Relaxed structures: R-3m PdCoO2(0001) on P63/mmc Ti2AlC(0001)

9 cells of PdCoO2(0001) on 7 of Ti2AlC(0001), with [11-20] along [5-4-10]; the film is strained by −4.5% and −4.5% in the plane and +2.1% along its normal. The learned potential PET-MAD placed the film on the substrate, for up to three pairs of terminations. DFT then relaxed up to 6 Å on each side of the interface, with the rest of the substrate held and the rest of the film rigid, and the same atoms of each slab alone.

The interface (14 Al, 14 C, 18 Co, 36 O, 18 Pd and 28 Ti atoms), relaxed in r2SCAN+rVV10:
128
Lattice="-1.526 7.9293 0 -6.104 -5.2862 0 0 0 38.4" pbc="T T F"
Al -6.098 -3.526 7.56
Al -4.572 -0.883 7.56
Al -1.52 -0.883 7.56
Al -6.098 1.76 7.56
Al -3.046 1.76 7.56
Al -4.572 4.403 7.56
Al -1.52 4.403 7.56
Ti -6.103 -1.762 9.793
Ti -3.051 -1.763 9.793
Ti -4.577 0.881 9.793
Ti -1.525 0.881 9.793
Ti -6.103 3.524 9.793
Ti -3.051 3.524 9.793
Ti -1.525 6.167 9.793
C -4.577 -2.644 10.957
C -6.103 -0.001 10.957
C -3.051 -0.001 10.957
C -7.629 2.642 10.957
C -4.577 2.642 10.957
C -1.525 2.642 10.957
C -3.051 5.285 10.957
Ti -6.103 -3.525 12.103
Ti -4.577 -0.882 12.103
Ti -1.525 -0.882 12.103
Ti -6.103 1.762 12.103
Ti -3.051 1.762 12.103
Ti -4.577 4.405 12.103
Ti -1.525 4.405 12.103
Al -6.104 -1.762 14.352
Al -3.052 -1.762 14.352
Al -4.578 0.881 14.352
Al -1.526 0.881 14.352
Al -6.104 3.524 14.352
Al -3.052 3.524 14.352
Al -1.526 6.167 14.352
Ti -6.081 -3.536 16.611
Ti -4.583 -0.867 16.613
Ti -1.493 -0.868 16.616
Ti -3.055 1.747 16.612
Ti -6.092 1.76 16.603
Ti -4.567 4.378 16.613
Ti -1.514 4.423 16.608
C -1.515 2.643 17.681
C -6.091 -5.253 17.786
C -4.572 -2.647 17.773
C -6.123 -0.018 17.786
C -3.039 -0.001 17.778
C -4.537 2.623 17.789
C -3.039 5.284 17.774
Ti -3.045 -1.766 18.804
Ti -6.115 -1.815 18.908
Ti -4.635 0.87 18.93
Ti -1.549 0.929 18.923
Ti -6.055 3.455 18.927
Ti -2.982 3.525 18.916
Ti -1.487 6.228 18.925
O -6.081 1.754 20.265
O -1.509 2.622 20.355
O -5.095 -3.514 20.595
O -5.52 -0.89 20.578
O -1.01 -0.063 20.579
O -3.498 0.882 20.59
O -4.073 3.544 20.593
O -2.015 5.226 20.587
O -3.024 -1.78 20.708
Co -4.555 -2.07 21.735
Co -2.515 -0.31 21.733
Co -5.063 0.588 21.701
Co -0.494 1.449 21.696
Co -3.025 2.343 21.699
Co -5.586 3.205 21.702
Co -0.985 4.085 21.695
Co -3.535 4.972 21.738
Co -1.487 6.728 21.698
O -6.092 -2.371 22.699
O -4.055 -0.586 22.721
O -6.584 0.272 22.685
O -2.008 1.171 22.699
O -4.553 2.044 22.691
O -7.103 2.918 22.687
O -2.504 3.793 22.701
O -5.071 4.665 22.724
O -3.005 6.448 22.722
Pd -6.08 -2.363 24.738
Pd -4.045 -0.6 24.744
Pd -6.586 0.281 24.733
Pd -2.008 1.163 24.738
Pd -4.551 2.043 24.733
Pd -7.096 2.927 24.732
Pd -2.515 3.802 24.739
Pd -5.06 4.685 24.746
Pd -3.022 6.448 24.744
O -6.077 -2.358 26.747
O -4.042 -0.596 26.747
O -6.585 0.285 26.747
O -2.007 1.166 26.747
O -4.551 2.047 26.747
O -7.094 2.928 26.747
O -2.516 3.809 26.747
O -5.059 4.69 26.747
O -3.025 6.452 26.747
Co -5.061 -3.533 27.767
Co -3.026 -1.771 27.767
Co -5.57 -0.89 27.767
Co -0.992 -0.009 27.767
Co -3.535 0.872 27.767
Co -6.078 1.753 27.767
Co -1.5 2.634 27.767
Co -4.043 3.515 27.767
Co -2.009 5.277 27.767
O -4.551 -2.063 28.763
O -2.517 -0.301 28.763
O -5.06 0.58 28.763
O -0.482 1.461 28.763
O -3.025 2.342 28.763
O -5.569 3.223 28.763
O -0.991 4.104 28.763
O -3.534 4.985 28.763
O -1.499 6.747 28.763
Pd -4.539 -2.054 30.883
Pd -2.504 -0.292 30.883
Pd -5.048 0.589 30.883
Pd -0.47 1.47 30.883
Pd -3.013 2.351 30.883
Pd -5.556 3.232 30.883
Pd -0.978 4.113 30.883
Pd -3.522 4.994 30.883
Pd -1.487 6.756 30.883

The strained slab of R-3m PdCoO2(0001) alone (18 Co, 36 O and 18 Pd atoms), relaxed in r2SCAN+rVV10:
72
Lattice="-1.526 7.9293 0 -6.104 -5.2862 0 0 0 24" pbc="T T F"
O -5.06 -3.544 6.922
O -3.025 -1.782 6.922
O -5.569 -0.9 6.922
O -0.991 -0.019 6.922
O -3.534 0.862 6.922
O -6.077 1.743 6.922
O -1.499 2.624 6.922
O -4.042 3.505 6.922
O -2.008 5.267 6.922
Co -4.551 -2.076 7.861
Co -2.517 -0.314 7.861
Co -5.06 0.567 7.861
Co -0.482 1.448 7.861
Co -3.025 2.329 7.861
Co -5.569 3.21 7.861
Co -0.991 4.091 7.861
Co -3.534 4.972 7.861
Co -1.499 6.735 7.861
O -6.077 -2.37 8.91
O -4.043 -0.608 8.91
O -6.586 0.273 8.91
O -2.008 1.154 8.91
O -4.551 2.035 8.91
O -7.095 2.916 8.91
O -2.517 3.797 8.911
O -5.06 4.678 8.91
O -3.026 6.441 8.91
Pd -6.08 -2.373 10.892
Pd -4.045 -0.611 10.892
Pd -6.589 0.27 10.892
Pd -2.011 1.151 10.892
Pd -4.554 2.032 10.892
Pd -7.098 2.913 10.892
Pd -2.519 3.794 10.892
Pd -5.063 4.675 10.892
Pd -3.028 6.437 10.892
O -6.081 -2.375 12.902
O -4.046 -0.613 12.902
O -6.589 0.268 12.902
O -2.011 1.149 12.902
O -4.555 2.03 12.902
O -7.098 2.911 12.902
O -2.52 3.792 12.902
O -5.063 4.673 12.902
O -3.029 6.436 12.902
Co -5.065 -3.55 13.922
Co -3.03 -1.788 13.922
Co -5.574 -0.907 13.922
Co -0.996 -0.026 13.922
Co -3.539 0.855 13.922
Co -6.082 1.736 13.922
Co -1.504 2.617 13.922
Co -4.048 3.498 13.922
Co -2.013 5.26 13.922
O -4.556 -2.08 14.918
O -2.521 -0.318 14.918
O -5.064 0.563 14.918
O -0.486 1.444 14.918
O -3.029 2.325 14.918
O -5.573 3.206 14.918
O -0.995 4.087 14.918
O -3.538 4.968 14.918
O -1.504 6.73 14.918
Pd -4.543 -2.071 17.038
Pd -2.509 -0.309 17.038
Pd -5.052 0.572 17.038
Pd -0.474 1.453 17.038
Pd -3.017 2.334 17.038
Pd -5.561 3.215 17.038
Pd -0.983 4.096 17.038
Pd -3.526 4.977 17.038
Pd -1.491 6.739 17.038

The interface (14 Al, 14 C, 18 Co, 36 O, 18 Pd and 28 Ti atoms), relaxed in r2SCAN+rVV10:
128
Lattice="-1.526 7.9293 0 -6.104 -5.2862 0 0 0 38.4" pbc="T T F"
Al -6.098 -3.526 7.358
Al -4.572 -0.883 7.358
Al -1.52 -0.883 7.358
Al -6.098 1.76 7.358
Al -3.046 1.76 7.358
Al -4.572 4.403 7.358
Al -1.52 4.403 7.358
Ti -6.103 -1.762 9.591
Ti -3.051 -1.763 9.591
Ti -4.577 0.881 9.591
Ti -1.525 0.881 9.591
Ti -6.103 3.524 9.591
Ti -3.051 3.524 9.591
Ti -1.525 6.167 9.591
C -4.577 -2.644 10.754
C -6.103 -0.001 10.754
C -3.051 -0.001 10.754
C -7.629 2.642 10.754
C -4.577 2.642 10.754
C -1.525 2.642 10.754
C -3.051 5.285 10.754
Ti -6.103 -3.525 11.9
Ti -4.577 -0.882 11.9
Ti -1.525 -0.882 11.9
Ti -6.103 1.762 11.9
Ti -3.051 1.762 11.9
Ti -4.577 4.405 11.9
Ti -1.525 4.405 11.9
Al -6.104 -1.762 14.149
Al -3.052 -1.762 14.149
Al -4.578 0.881 14.149
Al -1.526 0.881 14.149
Al -6.104 3.524 14.149
Al -3.052 3.524 14.149
Al -1.526 6.167 14.149
Ti -6.102 -3.523 16.415
Ti -4.572 -0.886 16.406
Ti -1.528 -0.899 16.404
Ti -3.044 1.746 16.418
Ti -6.104 1.751 16.402
Ti -4.588 4.398 16.404
Ti -1.535 4.394 16.418
C -6.108 0.008 17.53
C -7.613 2.629 17.518
C -4.595 2.617 17.527
C -4.591 -2.639 17.569
C -3.029 -0.01 17.568
C -1.527 2.637 17.59
C -3.061 5.258 17.565
Ti -3.056 -1.775 18.737
Ti -6.114 -1.712 18.741
Ti -4.57 0.835 18.74
Ti -1.456 0.862 18.734
Ti -6.087 3.523 18.74
Ti -3.109 3.475 18.732
Ti -1.553 6.174 18.734
Pd -4.177 -0.735 20.878
Pd -6.581 0.181 20.89
Pd -4.665 2.064 20.91
Pd -7.249 2.777 20.883
Pd -5.066 4.606 20.88
Pd -3.118 6.408 20.874
Pd -6.146 -2.616 20.951
Pd -2.252 1.116 20.95
Pd -2.46 3.8 20.97
O -6.181 -2.469 23.138
O -4.145 -0.712 23.11
O -6.689 0.171 23.117
O -2.108 1.053 23.141
O -4.653 1.932 23.122
O -7.198 2.815 23.113
O -2.619 3.687 23.147
O -5.157 4.574 23.111
O -3.127 6.337 23.111
Co -5.157 -3.648 24.127
Co -3.127 -1.886 24.122
Co -5.671 -1.003 24.13
Co -1.091 -0.125 24.129
Co -3.638 0.753 24.131
Co -6.181 1.638 24.123
Co -1.601 2.518 24.148
Co -4.146 3.399 24.135
Co -2.112 5.165 24.131
O -4.651 -2.179 25.148
O -2.619 -0.42 25.149
O -5.166 0.465 25.15
O -5.673 3.104 25.15
O -1.599 6.633 25.149
O -0.575 1.341 25.154
O -3.132 2.22 25.157
O -1.092 3.994 25.156
O -3.638 4.871 25.151
Pd -4.653 -2.178 27.148
Pd -2.618 -0.416 27.148
Pd -5.162 0.465 27.148
Pd -0.584 1.346 27.148
Pd -3.127 2.227 27.148
Pd -5.67 3.108 27.148
Pd -1.092 3.989 27.148
Pd -3.635 4.87 27.148
Pd -1.601 6.632 27.148
O -4.652 -2.176 29.117
O -2.617 -0.414 29.117
O -5.16 0.467 29.117
O -0.582 1.348 29.117
O -3.126 2.229 29.117
O -5.669 3.11 29.117
O -1.091 3.991 29.117
O -3.634 4.872 29.117
O -1.6 6.634 29.117
Co -6.179 -2.471 30.164
Co -4.144 -0.709 30.164
Co -6.687 0.172 30.164
Co -2.109 1.054 30.164
Co -4.653 1.935 30.164
Co -7.196 2.816 30.164
Co -2.618 3.697 30.164
Co -5.161 4.578 30.164
Co -3.127 6.34 30.164
O -5.162 -3.645 31.093
O -3.127 -1.883 31.093
O -5.671 -1.002 31.093
O -1.093 -0.121 31.093
O -3.636 0.76 31.093
O -6.179 1.641 31.093
O -1.601 2.522 31.093
O -4.145 3.403 31.093
O -2.11 5.165 31.093

The strained slab of R-3m PdCoO2(0001) alone (18 Co, 36 O and 18 Pd atoms), relaxed in r2SCAN+rVV10:
72
Lattice="-1.526 7.9293 0 -6.104 -5.2862 0 0 0 24" pbc="T T F"
Pd -6.194 -2.498 6.948
Pd -4.159 -0.735 6.948
Pd -6.702 0.146 6.948
Pd -2.124 1.027 6.948
Pd -4.668 1.908 6.948
Pd -7.211 2.789 6.948
Pd -2.633 3.67 6.948
Pd -5.176 4.551 6.948
Pd -3.142 6.313 6.948
O -6.194 -2.491 9.052
O -4.159 -0.729 9.052
O -6.703 0.152 9.052
O -2.125 1.033 9.052
O -4.668 1.915 9.052
O -7.211 2.796 9.052
O -2.634 3.677 9.052
O -5.176 4.557 9.052
O -3.142 6.319 9.052
Co -5.177 -3.666 10.061
Co -3.142 -1.904 10.062
Co -5.685 -1.023 10.061
Co -1.107 -0.142 10.061
Co -3.651 0.739 10.061
Co -6.194 1.62 10.061
Co -1.616 2.501 10.061
Co -4.159 3.382 10.062
Co -2.125 5.144 10.061
O -4.668 -2.198 11.083
O -2.633 -0.436 11.083
O -5.177 0.445 11.083
O -0.599 1.326 11.083
O -3.142 2.207 11.083
O -5.686 3.088 11.083
O -1.107 3.969 11.083
O -3.651 4.85 11.083
O -1.616 6.612 11.083
Pd -4.669 -2.2 13.093
Pd -2.634 -0.438 13.093
Pd -5.178 0.443 13.093
Pd -0.6 1.324 13.093
Pd -3.143 2.205 13.093
Pd -5.686 3.086 13.093
Pd -1.108 3.967 13.093
Pd -3.652 4.848 13.093
Pd -1.617 6.61 13.093
O -4.668 -2.198 15.061
O -2.633 -0.436 15.061
O -5.176 0.445 15.061
O -0.599 1.326 15.061
O -3.142 2.207 15.061
O -5.685 3.089 15.061
O -1.107 3.97 15.061
O -3.651 4.851 15.061
O -1.616 6.613 15.061
Co -6.195 -2.492 16.109
Co -4.16 -0.73 16.109
Co -6.704 0.151 16.109
Co -2.126 1.032 16.109
Co -4.669 1.913 16.109
Co -7.212 2.794 16.109
Co -2.634 3.675 16.109
Co -5.178 4.556 16.109
Co -3.143 6.318 16.109
O -5.178 -3.667 17.037
O -3.143 -1.905 17.037
O -5.687 -1.024 17.037
O -1.109 -0.143 17.037
O -3.652 0.738 17.037
O -6.195 1.619 17.037
O -1.617 2.5 17.037
O -4.161 3.382 17.037
O -2.126 5.144 17.037
